Relaxed structures from a DFT study of the aqueous cleavage of the Si-N bond of SiF3-NH2 (a cluster model of silicon nitride) by H3PO4; 3 further explicit waters

They can include metastable forms and fragments. Learned potentials proposed many of the starting structures.

The reactants' complex (3 F, 11 H, 1 N, 7 O, 1 P and 1 Si atoms, singlet), relaxed in B3LYP-D4 in a continuum of water:
24
pbc="F F F"
F 0.185 -3.737 2.04
Si 0.044 -2.292 1.387
F -0.351 -1.29 2.551
F -1.217 -2.42 0.425
N 1.414 -1.749 0.578
O -0.665 1.038 0.393
P 0.32 1.42 -0.767
O 0.797 0.063 -1.424
O 1.539 2.082 -0.035
O -0.225 2.318 -1.813
O -2.743 1.582 -2.691
O -2.909 0.101 -0.419
O 2.669 0.627 1.836
H 2.002 -1.07 1.086
H 1.997 -2.445 0.108
H -1.563 0.636 0.096
H 1.022 -0.653 -0.756
H 1.976 1.541 0.698
H -2.66 1.092 -3.524
H -1.828 1.884 -2.477
H -2.813 -0.847 -0.603
H -2.957 0.543 -1.307
H 2.334 0.826 2.726
H 3.63 0.749 1.893

The products' complex (3 F, 11 H, 1 N, 7 O, 1 P and 1 Si atoms, singlet), relaxed in B3LYP-D4 in a continuum of water:
24
pbc="F F F"
F -0.835 -2.951 2.296
Si -0.676 -1.383 1.683
F -1.524 -0.801 2.952
F 0.943 -1.467 1.886
N 2.232 -0.605 -1.057
O 1.739 1.389 0.804
P 0.305 1.534 1.173
O 0.243 2.045 2.677
O -0.465 2.634 0.362
O -0.536 0.252 1.03
O -0.423 -0.722 -2.041
O -1.052 1.926 -2.043
O -1.41 -1.812 0.251
H 2.499 -1.485 -0.603
H 2.945 -0.354 -1.749
H 2.141 0.154 -0.337
H -0.658 -1.259 -2.813
H -1.675 -2.743 0.2
H -0.652 2.178 3.035
H -0.875 0.951 -2.096
H -2 2.026 -2.226
H -0.856 -1.154 -1.263
H -0.716 2.369 -0.596
H 1.305 -0.721 -1.526

An intermediate (3 F, 11 H, 1 N, 7 O, 1 P and 1 Si atoms, singlet), relaxed in B3LYP-D4 in a continuum of water:
24
pbc="F F F"
F 0.542 -1.39 0.2
Si 0.442 -0.248 -1.018
F 1.963 0.402 -0.675
F 0.219 0.757 -2.335
N 1.327 -1.507 -2.184
O -0.384 0.904 0.018
P -0.853 1.067 1.472
O 0.358 0.888 2.457
O -1.24 2.616 1.47
O -1.979 0.203 1.919
O 2.602 1.826 1.557
O -1.171 -1.054 -1.493
O -2.691 -1.849 0.371
H 0.687 -2.212 -2.562
H 1.764 -1.043 -2.988
H -1.789 -1.426 -0.746
H 1.233 1.315 2.162
H -1.625 2.932 2.306
H 2.597 2.784 1.408
H 2.511 1.424 0.668
H 2.07 -2.016 -1.696
H -1.719 -0.546 -2.114
H -2.477 -1.143 1.039
H -2.39 -2.683 0.763

An intermediate (3 F, 11 H, 1 N, 7 O, 1 P and 1 Si atoms, singlet), relaxed in B3LYP-D4 in a continuum of water:
24
pbc="F F F"
F -2.499 0.816 -0.329
Si -0.963 1.095 -1.064
F 0.57 1.413 -1.744
F -1.458 2.592 -1.486
N -1.141 -0.325 -2.016
O 0.637 -0.209 2.499
P -0.431 0.66 1.95
O -0.452 1.998 2.79
O -1.854 -0.009 2.064
O -0.217 1.048 0.465
O 1.913 -1.567 0.691
O -0.022 -2.522 -0.649
O 2.867 0.218 -0.884
H -2.079 -0.69 -2.167
H -0.577 -0.412 -2.86
H 1.468 -1.062 1.449
H -1.149 2.637 2.556
H -2.427 0.204 1.289
H 1.133 -1.992 0.15
H 2.335 -0.855 0.08
H -0.448 -1.745 -1.109
H -0.704 -2.878 -0.057
H 3.418 0.869 -0.421
H 2.082 0.717 -1.199

An intermediate (3 F, 11 H, 1 N, 7 O, 1 P and 1 Si atoms, singlet), relaxed in B3LYP-D4 in a continuum of water:
24
pbc="F F F"
F -2.092 -1.829 -1.546
Si -0.46 -1.516 -1.46
F -0.098 -3.003 -2.009
F -0.599 -0.287 -2.518
N 1.415 -1.145 -1.413
O -0.636 -0.619 2.568
P -1.524 -1.016 1.347
O -0.476 -1.222 0.179
O -2.403 0.219 0.923
O -2.38 -2.181 1.642
O 1.584 0.598 2.247
O -1.18 2.254 -0.233
O 1.485 1.525 -0.291
H 1.857 -1.227 -2.334
H 1.922 -1.778 -0.786
H 0.252 -0.122 2.403
H -1.554 2.363 -1.123
H 2.317 -0.033 2.315
H 1.63 0.959 1.322
H -1.927 1.012 0.526
H 1.584 -0.179 -1.073
H -1.341 3.102 0.214
H 0.563 1.871 -0.336
H 2.06 2.255 -0.565
